Relaxed structures from a DFT study of W on S's site in free-standing monolayer 2H-WS2

They can include metastable forms and reference structures, such as a clean host or a free molecule. Learned potentials proposed many of the starting structures, and made any amorphous part.

A slab (S71W37, charge -1, net moment 3 μB), relaxed in r2SCAN+rVV10:
108
Lattice="19.0199 0 0 -9.5099 16.4717 0 0 0 19" pbc="T T F"
S 0 1.83 7.75
S 3.203 1.814 7.792
S 15.818 1.814 7.792
S -1.587 4.611 7.792
S 1.588 4.611 7.792
S 4.761 4.578 7.847
S 14.26 4.578 7.847
S 0 7.348 7.837
S 9.51 12.804 7.847
S -7.895 15.536 7.792
S -4.731 15.542 7.837
S 4.731 15.542 7.838
S 7.895 15.536 7.792
S 6.35 1.829 7.855
S 9.51 1.829 7.87
S 12.67 1.829 7.855
S 7.928 4.575 7.87
S 11.093 4.575 7.87
S -3.174 7.329 7.855
S 3.175 7.329 7.855
S 6.341 7.322 7.87
S 9.51 7.32 7.875
S 12.679 7.322 7.87
S -4.754 10.066 7.87
S -1.585 10.073 7.864
S 1.586 10.073 7.864
S 4.755 10.066 7.87
S 7.924 10.064 7.87
S 11.096 10.064 7.87
S -6.334 12.802 7.855
S -3.163 12.806 7.864
S 0 12.811 7.868
S 3.164 12.806 7.864
S 6.335 12.802 7.855
S -1.578 15.553 7.864
S 1.578 15.553 7.864
W 0 0.01 9.317
W -1.576 2.74 9.317
W 1.577 2.74 9.316
W 4.748 2.74 9.397
W 7.923 2.742 9.429
W 11.098 2.742 9.429
W 14.273 2.74 9.397
W -3.162 5.486 9.397
W 0 5.496 9.37
W 3.163 5.486 9.397
W 6.337 5.488 9.425
W 9.51 5.489 9.435
W 12.684 5.488 9.425
W -4.751 8.234 9.429
W -1.584 8.237 9.416
W 1.584 8.237 9.416
W 4.752 8.234 9.429
W 7.924 8.236 9.435
W 11.096 8.236 9.435
W -6.339 10.984 9.429
W -3.168 10.981 9.43
W 0 10.982 9.43
W 3.169 10.981 9.43
W 6.339 10.984 9.429
W 9.51 10.985 9.425
W -7.924 13.735 9.397
W -4.752 13.726 9.416
W -1.584 13.725 9.43
W 1.585 13.725 9.43
W 4.753 13.726 9.416
W 7.925 13.735 9.397
W -6.334 16.468 9.37
W -3.168 16.469 9.416
W 0 16.47 9.43
W 3.169 16.469 9.416
W 6.335 16.468 9.371
S 3.093 1.824 10.928
S 15.927 1.824 10.929
S -1.541 4.512 10.929
S 1.541 4.511 10.928
S -7.958 15.625 10.928
S 7.959 15.626 10.928
S 6.318 1.829 10.978
S 9.51 1.829 10.993
S 12.702 1.829 10.978
S 4.735 4.563 10.969
S 7.918 4.572 10.992
S 11.102 4.572 10.992
S 14.285 4.563 10.969
S -3.158 7.302 10.978
S 0 7.303 10.964
S 3.158 7.302 10.978
S 6.334 7.316 10.992
S 9.51 7.32 10.997
S 12.686 7.316 10.992
S -4.754 10.066 10.993
S -1.584 10.06 10.989
S 1.584 10.06 10.989
S 4.754 10.066 10.993
S 7.926 10.073 10.992
S 11.094 10.073 10.992
S -6.35 12.83 10.978
S -3.174 12.814 10.989
S 0 12.811 10.993
S 3.175 12.814 10.989
S 6.35 12.83 10.978
S 9.51 12.834 10.969
S -4.77 15.565 10.964
S -1.59 15.558 10.989
S 1.59 15.558 10.989
S 4.77 15.565 10.964
W 0.002 1.83 11.25

A slab (S71W37, charge -2, net moment 2 μB), relaxed in r2SCAN+rVV10:
108
Lattice="19.0199 0 0 -9.5099 16.4717 0 0 0 19" pbc="T T F"
S 3.332 1.736 7.816
S 15.688 1.736 7.815
S 6.409 1.801 7.941
S 12.612 1.801 7.941
S 9.51 1.81 7.961
S 0.001 1.927 8.017
S -1.584 4.642 7.978
S 1.585 4.642 7.979
S 4.77 4.599 7.977
S 7.935 4.592 7.976
S 11.086 4.592 7.976
S 14.251 4.599 7.977
S -3.181 7.333 8.033
S 0 7.334 8.044
S 3.182 7.333 8.033
S 6.347 7.353 8.016
S 9.51 7.356 8.012
S 12.674 7.353 8.016
S -1.586 10.047 8.049
S 1.587 10.047 8.049
S -4.763 10.08 8.041
S 4.763 10.08 8.041
S 7.931 10.103 8.039
S 11.089 10.103 8.039
S -6.353 12.831 8.03
S -3.164 12.784 8.02
S 0 12.774 8.02
S 3.165 12.784 8.02
S 6.354 12.831 8.03
S 9.51 12.857 8.047
S -4.719 15.512 7.978
S -1.568 15.514 7.979
S 1.569 15.514 7.979
S 4.72 15.512 7.978
S -7.944 15.605 8.015
S 7.945 15.605 8.015
W 1.871 2.741 9.413
W 17.149 2.741 9.413
W 3.227 0.015 9.517
W 15.794 0.015 9.517
W 4.828 2.703 9.488
W 7.948 2.738 9.523
W 11.073 2.738 9.523
W 14.193 2.703 9.488
W 6.355 5.498 9.546
W 9.51 5.502 9.548
W 12.666 5.498 9.545
W -3.135 16.456 9.529
W 0 16.454 9.538
W 3.136 16.456 9.529
W 0.001 0.119 9.591
W 0 5.522 9.604
W 3.174 5.486 9.563
W 15.847 5.486 9.563
W -1.588 8.221 9.613
W 1.589 8.221 9.613
W 4.765 8.244 9.594
W 14.256 8.244 9.594
W 7.93 8.258 9.584
W 11.091 8.258 9.584
W -6.345 11.008 9.601
W -3.169 10.978 9.601
W 0 10.968 9.604
W 3.17 10.978 9.601
W 6.346 11.008 9.601
W 9.51 11.021 9.603
W -4.741 13.719 9.575
W -1.578 13.709 9.572
W 1.579 13.709 9.572
W 4.742 13.719 9.575
W -7.92 13.782 9.59
W 7.921 13.782 9.59
W 0 2.532 10.994
S 3.278 1.812 11.08
S 6.381 1.818 11.084
S 9.51 1.821 11.093
S 12.64 1.818 11.084
S 15.743 1.812 11.08
S -1.583 4.507 11.144
S 1.584 4.507 11.144
S 4.788 4.538 11.082
S 14.233 4.538 11.082
S 7.933 4.567 11.098
S 11.087 4.567 11.098
S 6.354 7.311 11.135
S 9.51 7.32 11.133
S 12.667 7.311 11.135
S -3.163 12.816 11.148
S 0 12.808 11.148
S 3.163 12.816 11.148
S -4.727 15.567 11.103
S -1.574 15.553 11.113
S 1.575 15.553 11.113
S 4.728 15.567 11.103
S -7.92 15.68 11.124
S 7.92 15.68 11.124
S -3.19 7.295 11.154
S 0 7.324 11.185
S 3.191 7.295 11.155
S -4.764 10.074 11.16
S -1.59 10.057 11.168
S 1.591 10.057 11.168
S 4.765 10.074 11.16
S 7.93 10.087 11.158
S 11.091 10.087 11.158
S -6.341 12.853 11.154
S 6.342 12.853 11.154
S 9.51 12.876 11.155

A slab (S71W37, charge -2), relaxed in r2SCAN+rVV10:
108
Lattice="19.0199 0 0 -9.5099 16.4717 0 0 0 19" pbc="T T F"
S 1.605 4.919 7.582
S -0.067 1.717 7.716
S -1.608 4.562 7.838
S 7.833 15.488 7.836
S 15.846 1.821 7.906
S 4.776 4.53 7.949
S 14.254 4.564 7.947
S -3.185 7.332 7.932
S -0.025 7.441 7.859
S 3.202 7.399 7.908
S 1.582 10.126 7.936
S 4.724 15.551 7.944
S 3.23 1.728 7.966
S 6.333 1.815 8.023
S 9.509 1.826 8.002
S 12.679 1.829 7.971
S 7.924 4.561 7.994
S 11.092 4.567 7.99
S 6.345 7.316 7.973
S 9.512 7.31 7.995
S 12.676 7.314 7.984
S -4.762 10.072 7.994
S -1.602 10.112 7.957
S 4.759 10.086 7.962
S 7.93 10.058 7.985
S 11.101 10.057 8
S -6.339 12.802 8.023
S -3.178 12.825 8.01
S -0.013 12.84 7.984
S 3.157 12.827 7.966
S 6.323 12.791 7.955
S 9.532 12.797 7.984
S -7.847 15.507 7.976
S -4.749 15.544 8.035
S -1.596 15.565 8.017
S 1.571 15.565 7.986
W 1.507 2.975 9.013
W 0.013 5.553 9.328
W -1.498 2.683 9.394
W 3.132 5.527 9.402
W 9.485 16.377 9.394
W 12.682 0.002 9.533
W 14.297 2.734 9.503
W -3.144 5.473 9.459
W 6.32 5.483 9.529
W 12.694 5.477 9.537
W -4.746 8.225 9.534
W 7.92 8.228 9.547
W -1.589 8.259 9.483
W 1.579 8.277 9.459
W 4.753 8.256 9.517
W -0.002 10.998 9.525
W 3.167 10.997 9.523
W 6.333 10.982 9.535
W 1.583 13.735 9.544
W 4.75 13.729 9.519
W 7.905 13.722 9.495
W 6.344 16.465 9.464
W 9.515 0.002 9.567
W 4.731 2.71 9.572
W 7.928 2.739 9.566
W 11.109 2.74 9.553
W 9.509 5.481 9.556
W 11.097 8.225 9.557
W -3.169 10.982 9.553
W 9.509 10.971 9.551
W 12.68 10.967 9.571
W -7.926 13.727 9.572
W -4.749 13.717 9.59
W -1.584 13.73 9.57
W -3.171 16.462 9.597
W -6.298 16.42 9.657
S 1.513 4.504 10.836
W 1.048 1.698 10.862
S -1.48 4.515 10.937
S 15.983 1.824 11.019
S 4.672 4.597 11.045
S 0.007 7.299 10.988
S 3.133 7.31 11.022
S 7.93 15.585 11.021
S 6.348 1.843 11.137
S 9.526 1.834 11.125
S 12.728 1.831 11.094
S 7.902 4.581 11.112
S 11.113 4.57 11.111
S 14.325 4.561 11.062
S -3.132 7.282 11.053
S 6.315 7.314 11.092
S 9.505 7.312 11.115
S 12.699 7.302 11.104
S -4.742 10.04 11.115
S -1.573 10.05 11.086
S 1.583 10.061 11.07
S 4.743 10.071 11.092
S 7.912 10.062 11.105
S 11.087 10.053 11.123
S -6.35 12.795 11.142
S -3.157 12.792 11.136
S 0.011 12.806 11.112
S 3.176 12.817 11.094
S 6.337 12.824 11.083
S 9.473 12.81 11.096
S -1.568 15.555 11.142
S 1.604 15.559 11.113
S 4.783 15.569 11.068
S -4.714 15.502 11.187
S -7.998 15.574 11.155
S 3.386 1.668 11.418

A slab (S71W37, charge -2, net moment 2 μB), relaxed in r2SCAN+rVV10:
108
Lattice="19.0199 0 0 -9.5099 16.4717 0 0 0 19" pbc="T T F"
S -0.119 1.75 7.613
S 1.586 4.821 7.616
S 3.308 1.729 7.846
S -1.63 4.577 7.815
S 7.828 15.504 7.811
S 12.674 1.831 7.943
S 15.826 1.833 7.875
S 4.779 4.54 7.925
S 14.239 4.576 7.922
S -3.192 7.34 7.919
S -0.025 7.4 7.854
S 3.195 7.36 7.892
S -1.598 10.093 7.944
S 1.582 10.093 7.926
S 4.757 10.068 7.948
S 3.157 12.809 7.945
S 6.322 12.79 7.931
S 9.533 12.819 7.949
S 4.713 15.544 7.911
S -7.856 15.558 7.924
S 6.366 1.818 7.977
S 9.522 1.825 7.971
S 7.934 4.57 7.965
S 11.09 4.576 7.967
S 6.346 7.319 7.956
S 9.512 7.323 7.975
S 12.671 7.329 7.967
S -4.766 10.082 7.975
S 7.931 10.067 7.966
S 11.1 10.075 7.98
S -6.342 12.821 7.984
S -3.17 12.816 7.983
S -0.006 12.82 7.962
S -4.72 15.538 7.977
S -1.578 15.553 7.982
S 1.575 15.554 7.958
W 1.536 2.805 8.91
W 18.965 0.006 9.325
W -0.015 5.501 9.331
W -1.509 2.702 9.358
W 3.122 5.487 9.386
W 15.854 5.48 9.441
W 1.581 8.239 9.45
W 6.33 16.47 9.427
W 12.68 0 9.504
W 4.755 2.709 9.525
W 7.942 2.743 9.532
W 11.111 2.743 9.526
W 14.284 2.744 9.477
W 6.33 5.48 9.505
W 9.51 5.491 9.534
W 12.685 5.487 9.516
W -4.752 8.236 9.517
W -1.589 8.239 9.473
W 4.744 8.233 9.501
W 7.922 8.237 9.528
W 11.094 8.241 9.538
W -6.343 10.995 9.546
W -3.167 10.979 9.532
W 0.001 10.981 9.509
W 3.166 10.979 9.506
W 6.333 10.982 9.514
W 9.51 10.997 9.526
W -4.748 13.731 9.549
W -1.575 13.723 9.541
W 1.586 13.724 9.521
W 4.748 13.725 9.492
W 7.91 13.742 9.461
W -7.925 13.768 9.517
W 0.012 16.468 9.536
W 3.253 -0.001 9.564
W -3.155 16.463 9.552
S 1.472 4.337 10.798
W 1.037 1.754 10.941
S -1.513 4.5 10.929
S 15.972 1.83 10.982
S 4.679 4.583 11.016
S 14.309 4.564 11.044
S -3.144 7.285 11.04
S 0.006 7.262 10.981
S 3.126 7.267 11.013
S 4.78 15.569 11.038
S 7.938 15.621 10.967
S 6.363 1.839 11.094
S 9.532 1.831 11.094
S 12.724 1.83 11.067
S 7.91 4.579 11.088
S 11.108 4.574 11.088
S 6.317 7.31 11.072
S 9.504 7.323 11.096
S 12.692 7.315 11.086
S -1.573 10.04 11.069
S 1.584 10.037 11.054
S -4.751 10.059 11.094
S 4.744 10.058 11.071
S 7.918 10.077 11.084
S 11.086 10.078 11.098
S -6.364 12.84 11.103
S -3.161 12.8 11.103
S 0.013 12.797 11.089
S 3.179 12.808 11.071
S 6.344 12.834 11.053
S 9.49 12.856 11.059
S -4.718 15.528 11.13
S -1.564 15.552 11.108
S 1.606 15.553 11.085
S -8.002 15.711 11.063
S 3.409 1.706 11.387

A slab (S71W37, charge -2, net moment 4 μB), relaxed in r2SCAN+rVV10:
108
Lattice="19.0199 0 0 -9.5099 16.4717 0 0 0 19" pbc="T T F"
S -0.001 1.828 7.761
S 3.205 1.815 7.796
S 15.815 1.815 7.797
S -1.586 4.613 7.802
S 1.587 4.613 7.8
S -7.89 15.536 7.802
S -4.729 15.539 7.849
S 4.729 15.54 7.85
S 7.89 15.535 7.801
S 6.351 1.829 7.869
S 9.51 1.83 7.884
S 12.669 1.828 7.869
S 4.762 4.576 7.864
S 7.928 4.576 7.886
S 11.093 4.576 7.887
S 14.258 4.575 7.864
S -3.176 7.328 7.87
S 3.176 7.328 7.869
S 6.342 7.324 7.885
S 9.51 7.32 7.893
S 12.678 7.323 7.886
S -0.001 7.35 7.85
S -4.755 10.064 7.887
S -1.586 10.072 7.88
S 1.586 10.073 7.881
S 4.755 10.064 7.886
S 7.925 10.064 7.888
S 11.095 10.064 7.887
S -6.334 12.802 7.869
S -3.165 12.807 7.878
S -0.001 12.809 7.884
S 3.164 12.807 7.879
S 6.333 12.802 7.869
S 9.509 12.806 7.861
S -1.576 15.552 7.88
S 1.577 15.552 7.88
W -0.001 0.002 9.321
W -1.583 2.74 9.322
W 1.583 2.741 9.32
W 3.18 0.005 9.379
W 9.511 0.002 9.444
W 15.842 0.004 9.38
W 4.745 2.732 9.407
W 7.923 2.741 9.443
W 11.097 2.741 9.443
W 14.274 2.732 9.408
W -3.159 5.483 9.409
W 0.002 5.5 9.38
W 3.158 5.484 9.408
W 6.337 5.491 9.438
W 9.51 5.489 9.45
W 12.685 5.49 9.439
W -4.752 8.231 9.443
W -1.585 8.233 9.429
W 1.584 8.233 9.429
W 4.752 8.231 9.443
W 7.923 8.236 9.45
W -6.34 10.985 9.443
W -3.17 10.985 9.444
W -0.001 10.979 9.443
W 3.171 10.985 9.444
W 6.338 10.985 9.443
W 9.51 10.993 9.439
W -7.924 13.734 9.408
W -4.754 13.724 9.428
W -1.586 13.723 9.443
W 1.585 13.723 9.443
W 4.753 13.724 9.429
W 7.922 13.734 9.408
W -3.17 16.47 9.428
W 3.17 16.469 9.428
W 11.097 8.236 9.45
S 3.089 1.825 10.939
S 15.931 1.824 10.939
S -1.538 4.51 10.936
S 1.539 4.509 10.936
S -7.956 15.631 10.935
S 7.957 15.631 10.936
S 6.317 1.828 10.989
S 9.509 1.829 11.005
S 12.703 1.828 10.989
S 4.733 4.558 10.975
S 7.918 4.572 11.003
S 11.103 4.573 11.003
S 14.287 4.558 10.977
S -3.158 7.299 10.989
S 0 7.302 10.974
S 3.158 7.299 10.989
S 6.334 7.316 11.005
S 9.51 7.32 11.01
S 12.686 7.316 11.005
S -4.755 10.064 11.003
S -1.585 10.058 10.999
S 1.585 10.059 10.999
S 4.754 10.064 11.004
S 7.928 10.075 11.003
S 11.092 10.075 11.004
S -6.351 12.832 10.989
S -3.176 12.816 11.001
S -0.001 12.809 11.004
S 3.175 12.815 11.001
S 6.35 12.832 10.989
S 9.509 12.84 10.979
S -4.771 15.564 10.973
S -1.59 15.559 10.999
S 1.59 15.558 10.999
S 4.771 15.564 10.974
W 0.002 1.823 11.239

A slab (S71W37, charge -2, net moment 2 μB), relaxed in HSE06:
108
Lattice="18.9535 0 0 -9.4768 16.4142 0 0 0 19" pbc="T T F"
S 0 1.823 7.745
S 3.192 1.808 7.779
S 6.328 1.825 7.847
S 12.627 1.823 7.847
S 15.761 1.808 7.781
S -1.581 4.596 7.782
S 1.584 4.595 7.779
S 4.743 4.562 7.842
S 14.209 4.562 7.838
S -3.164 7.304 7.846
S -0.001 7.321 7.83
S 3.165 7.302 7.847
S -6.313 12.757 7.846
S 6.313 12.759 7.847
S 9.476 12.76 7.839
S -7.866 15.482 7.781
S -4.716 15.488 7.83
S 4.717 15.49 7.83
S 7.868 15.48 7.78
S 9.476 1.824 7.862
S 7.901 4.559 7.863
S 11.054 4.56 7.863
S 6.32 7.298 7.863
S 9.476 7.295 7.868
S 12.635 7.296 7.863
S -4.739 10.03 7.863
S -1.579 10.037 7.857
S 1.581 10.039 7.857
S 4.739 10.029 7.862
S 7.897 10.028 7.863
S 11.057 10.029 7.863
S -3.153 12.763 7.857
S -0.001 12.766 7.861
S 3.154 12.761 7.857
S -1.572 15.499 7.857
S 1.574 15.5 7.857
W -0.001 0.004 9.297
W -1.576 2.733 9.296
W 1.577 2.734 9.297
W 3.164 0.001 9.353
W 6.318 0 9.401
W 9.478 0 9.415
W 12.637 -0.001 9.401
W 4.728 2.727 9.382
W 7.894 2.734 9.415
W 11.059 2.733 9.415
W 14.224 2.732 9.381
W -3.152 5.466 9.381
W 0.005 5.473 9.353
W 3.147 5.466 9.382
W 6.316 5.47 9.411
W 9.477 5.47 9.421
W 12.642 5.468 9.41
W -4.734 8.205 9.414
W -1.58 8.207 9.401
W 1.579 8.207 9.401
W 4.736 8.204 9.415
W 7.896 8.207 9.421
W 11.057 8.207 9.421
W -6.318 10.947 9.414
W -3.157 10.943 9.415
W 0 10.942 9.415
W 3.16 10.943 9.415
W 6.318 10.946 9.415
W 9.477 10.948 9.41
W -7.897 13.687 9.381
W -4.739 13.677 9.401
W -1.58 13.678 9.415
W 1.58 13.678 9.415
W 4.738 13.68 9.401
W 7.898 13.688 9.381
W 6.318 16.413 9.353
S 3.084 1.818 10.906
S 15.871 1.819 10.904
S -1.536 4.497 10.903
S 1.538 4.496 10.907
S 4.717 4.547 10.945
S 14.236 4.547 10.946
S -0.001 7.274 10.94
S 9.476 12.79 10.946
S -4.756 15.511 10.94
S 4.757 15.513 10.94
S -7.929 15.571 10.904
S 7.932 15.569 10.905
S 6.296 1.824 10.956
S 9.476 1.823 10.97
S 12.659 1.823 10.955
S 7.891 4.556 10.971
S 11.064 4.557 10.97
S -3.147 7.276 10.956
S 3.148 7.275 10.956
S 6.313 7.291 10.971
S 9.476 7.295 10.975
S 12.643 7.289 10.97
S -4.739 10.031 10.969
S -1.578 10.023 10.966
S 1.58 10.025 10.966
S 4.738 10.03 10.97
S 7.9 10.038 10.97
S 11.055 10.039 10.97
S -6.329 12.785 10.956
S -3.164 12.771 10.966
S -0.001 12.766 10.97
S 3.166 12.77 10.966
S 6.329 12.787 10.955
S -1.584 15.504 10.966
S 1.586 15.506 10.966
W -0.001 1.823 11.255

A slab (S71W37, charge +2), relaxed in HSE06:
108
Lattice="18.9535 0 0 -9.4768 16.4142 0 0 0 19" pbc="T T F"
S -0.006 1.82 7.807
S 15.72 1.785 7.907
S -1.566 4.671 7.875
S -7.794 15.458 7.875
S 7.827 15.456 7.907
S 3.132 1.845 8.004
S 6.307 1.837 8.04
S 9.469 1.832 8.048
S 12.624 1.838 8.029
S 1.585 4.526 8.004
S 4.732 4.555 8.044
S 11.039 4.558 8.036
S 14.192 4.565 7.987
S -3.167 7.32 7.994
S 0.02 7.334 7.995
S 3.166 7.279 8.04
S 9.464 7.287 8.04
S 12.624 7.297 8.018
S -4.735 10.033 8.012
S -1.569 10.047 8.015
S 1.596 10.04 8.034
S 4.742 10.02 8.048
S 7.888 10.016 8.036
S 11.053 10.019 8.018
S -6.3 12.747 7.994
S 6.324 12.749 8.029
S 9.47 12.743 7.987
S -3.139 12.768 8.015
S 0.015 12.775 8.034
S 3.167 12.764 8.042
S -4.695 15.499 7.995
S -1.563 15.511 8.034
S 1.581 15.51 8.042
S 4.712 15.487 8.017
S 7.885 4.559 8.052
S 6.311 7.285 8.052
W 17.343 2.778 9.326
W 9.499 16.366 9.326
W 3.169 0.004 9.515
W 15.796 0.001 9.527
W 1.454 2.663 9.544
W 14.241 2.752 9.547
W -3.157 5.468 9.52
W 0.009 5.478 9.514
W -7.899 13.681 9.52
W 7.924 13.692 9.548
W 6.321 0.003 9.584
W 9.482 0.007 9.603
W 12.646 0.01 9.591
W 4.704 2.732 9.592
W 7.886 2.737 9.609
W 11.056 2.742 9.601
W 3.139 5.443 9.592
W 6.305 5.464 9.613
W 9.471 5.471 9.605
W 12.635 5.474 9.576
W -4.739 8.209 9.569
W -1.577 8.212 9.558
W 1.584 8.208 9.584
W 4.734 8.196 9.609
W 7.894 8.202 9.605
W 11.052 8.205 9.586
W -6.317 10.941 9.569
W -3.155 10.945 9.574
W 0.007 10.947 9.588
W 3.168 10.943 9.603
W 6.323 10.94 9.602
W 9.479 10.941 9.576
W -4.733 13.678 9.558
W -1.572 13.683 9.588
W 1.59 13.684 9.6
W 4.752 13.683 9.591
S -1.538 4.503 11.025
S -7.925 15.566 11.025
S 3.064 1.79 11.108
S 12.673 1.843 11.137
S 15.9 1.81 11.123
S 1.503 4.494 11.108
S 14.241 4.57 11.109
S -3.15 7.275 11.106
S -0.007 7.279 11.11
S 12.643 7.297 11.136
S -4.737 10.031 11.13
S -1.581 10.025 11.133
S 11.061 10.036 11.136
S -6.33 12.784 11.106
S -3.164 12.768 11.133
S 6.354 12.789 11.138
S 9.499 12.783 11.109
S -4.756 15.503 11.11
S 4.762 15.516 11.131
S 7.938 15.6 11.123
W -0.597 1.479 11.193
S 6.288 1.818 11.154
S 9.476 1.829 11.164
S 4.708 4.542 11.162
S 7.89 4.557 11.17
S 11.066 4.567 11.155
S 3.139 7.272 11.154
S 6.313 7.29 11.171
S 9.481 7.297 11.16
S 1.579 10.027 11.152
S 4.743 10.028 11.165
S 7.909 10.036 11.155
S 0.003 12.768 11.151
S 3.174 12.773 11.157
S -1.582 15.504 11.152
S 1.593 15.512 11.157

A slab (S71W37, charge +1, net moment 1 μB), relaxed in HSE06:
108
Lattice="18.9535 0 0 -9.4768 16.4142 0 0 0 19" pbc="T T F"
S -0.001 1.821 7.758
S 3.227 1.765 7.843
S 15.725 1.765 7.843
S -1.596 4.631 7.838
S 1.593 4.631 7.838
S 4.749 4.565 7.942
S 14.202 4.565 7.942
S -0.002 7.338 7.928
S -7.921 15.501 7.933
S -4.721 15.47 7.943
S 4.717 15.47 7.944
S 7.917 15.501 7.934
S 6.333 1.817 7.951
S 9.475 1.819 7.97
S 12.618 1.817 7.952
S 7.901 4.56 7.975
S 11.05 4.559 7.975
S -3.181 7.292 7.964
S 3.177 7.291 7.964
S 6.323 7.298 7.984
S 9.475 7.297 7.99
S 12.627 7.298 7.983
S -4.751 10.028 7.987
S -1.589 10.032 7.972
S 1.585 10.032 7.972
S 4.747 10.027 7.988
S 7.9 10.03 7.994
S 11.05 10.03 7.994
S -6.333 12.762 7.979
S -3.161 12.752 7.975
S -0.002 12.756 7.975
S 3.158 12.752 7.976
S 6.329 12.762 7.979
S 9.475 12.761 7.979
S -1.575 15.489 7.966
S 1.571 15.489 7.966
W -1.586 2.745 9.29
W 1.583 2.745 9.29
W -0.001 5.473 9.428
W -0.002 0.113 9.467
W 4.724 2.729 9.478
W 7.893 2.73 9.527
W 11.057 2.73 9.527
W 14.227 2.729 9.478
W 3.149 5.439 9.489
W 15.802 5.439 9.489
W 6.313 5.464 9.529
W 9.475 5.468 9.541
W 12.638 5.464 9.529
W -1.585 8.196 9.514
W 1.581 8.196 9.515
W 4.739 8.198 9.541
W 14.211 8.198 9.54
W -3.165 10.935 9.539
W -0.002 10.932 9.532
W 3.161 10.934 9.54
W 6.322 10.945 9.548
W 12.628 10.946 9.548
W -4.744 13.672 9.526
W -1.583 13.67 9.531
W 1.579 13.67 9.532
W 4.74 13.672 9.527
W 7.91 13.699 9.526
W 11.04 13.699 9.526
W -6.328 16.398 9.462
W -3.163 16.407 9.511
W -0.002 16.407 9.527
W 3.159 16.407 9.511
W 6.324 16.398 9.462
W 7.896 8.204 9.551
W 11.054 8.204 9.551
W 9.475 10.947 9.551
S 3.063 1.812 10.975
S 15.889 1.812 10.976
S -1.483 4.462 11.034
S 1.48 4.461 11.034
S -0.002 7.262 11.043
S -7.931 15.587 11.044
S 7.927 15.586 11.045
S 6.286 1.82 11.062
S 9.475 1.817 11.086
S 12.664 1.82 11.063
S 4.717 4.53 11.059
S 7.889 4.548 11.091
S 11.062 4.548 11.091
S 14.234 4.531 11.059
S -3.149 7.253 11.071
S 3.145 7.253 11.071
S 6.311 7.28 11.101
S 9.475 7.287 11.108
S 12.639 7.28 11.1
S -4.741 10.025 11.101
S -1.581 10.011 11.087
S 1.577 10.011 11.088
S 4.737 10.024 11.102
S 7.896 10.033 11.111
S 11.054 10.033 11.11
S -6.333 12.789 11.092
S -3.165 12.764 11.091
S -0.002 12.758 11.09
S 3.161 12.764 11.092
S 6.329 12.788 11.092
S 9.475 12.791 11.097
S -4.759 15.511 11.056
S -1.588 15.5 11.082
S 1.585 15.501 11.082
S 4.756 15.511 11.057
W -0.001 2.393 11.242

A slab (S71W37, charge +1, net moment 1 μB), relaxed in HSE06:
108
Lattice="18.9535 0 0 -9.4768 16.4142 0 0 0 19" pbc="T T F"
S -0.004 1.821 7.758
S 15.719 1.797 7.836
S -1.569 4.644 7.84
S -7.819 15.469 7.84
S 7.837 15.451 7.836
S 3.142 1.84 7.932
S 1.585 4.536 7.933
S 14.198 4.563 7.938
S -3.167 7.309 7.948
S 0.012 7.323 7.941
S -6.311 12.753 7.948
S 9.471 12.75 7.939
S -4.708 15.498 7.94
S 4.695 15.477 7.925
S 6.309 1.834 7.975
S 9.468 1.831 7.983
S 12.623 1.839 7.961
S 4.737 4.558 7.976
S 7.89 4.56 7.99
S 11.044 4.561 7.979
S 3.163 7.282 7.976
S 6.315 7.288 7.99
S 9.469 7.291 7.986
S 12.627 7.296 7.971
S -4.74 10.03 7.966
S -1.577 10.039 7.962
S 1.586 10.033 7.972
S 4.74 10.02 7.983
S 7.893 10.02 7.98
S 11.052 10.023 7.972
S 6.325 12.747 7.961
S -3.151 12.764 7.962
S 0.003 12.768 7.971
S 3.156 12.755 7.969
S -1.573 15.506 7.971
S 1.568 15.505 7.968
W 17.355 2.731 9.288
W 9.464 16.401 9.289
W 6.309 16.409 9.425
W 3.163 0.012 9.46
W 6.316 0.002 9.522
W 9.476 0.003 9.535
W 12.637 0.005 9.511
W 1.476 2.675 9.466
W 4.708 2.734 9.523
W 7.886 2.736 9.544
W 11.057 2.738 9.537
W 14.241 2.741 9.486
W 3.143 5.445 9.523
W -3.153 5.459 9.474
W 0.012 5.467 9.461
W 6.308 5.466 9.548
W 9.473 5.47 9.547
W 12.638 5.468 9.525
W -4.738 8.204 9.523
W -1.578 8.204 9.508
W 1.581 8.203 9.523
W 4.733 8.197 9.544
W 7.894 8.204 9.547
W 11.053 8.205 9.537
W -6.32 10.944 9.523
W -3.159 10.942 9.523
W 0.002 10.942 9.528
W 3.162 10.94 9.535
W 6.32 10.942 9.537
W 9.475 10.946 9.526
W -7.905 13.69 9.475
W -4.739 13.681 9.507
W -1.579 13.68 9.527
W 1.583 13.68 9.528
W 4.744 13.677 9.511
W 7.915 13.699 9.487
S 3.067 1.806 11.043
S 15.921 1.783 11.033
S -1.53 4.479 10.973
S 1.518 4.487 11.043
S 4.76 15.515 11.04
S -7.941 15.588 10.973
S 7.925 15.633 11.033
S 6.287 1.82 11.088
S 9.476 1.824 11.097
S 12.671 1.83 11.068
S 4.712 4.544 11.093
S 7.89 4.555 11.106
S 11.065 4.559 11.097
S 14.243 4.553 11.056
S -3.147 7.267 11.059
S -0.005 7.27 11.054
S 3.141 7.27 11.089
S 6.311 7.29 11.107
S 9.478 7.296 11.104
S 12.643 7.291 11.087
S -4.739 10.031 11.081
S -1.581 10.022 11.078
S 1.577 10.025 11.088
S 4.738 10.029 11.098
S 7.902 10.039 11.097
S 11.057 10.039 11.087
S -6.336 12.791 11.059
S -3.167 12.77 11.078
S 0.001 12.767 11.086
S 3.169 12.773 11.084
S 6.341 12.794 11.068
S 9.486 12.795 11.056
S -4.761 15.511 11.053
S -1.586 15.503 11.088
S 1.59 15.508 11.084
W -0.504 1.533 11.242
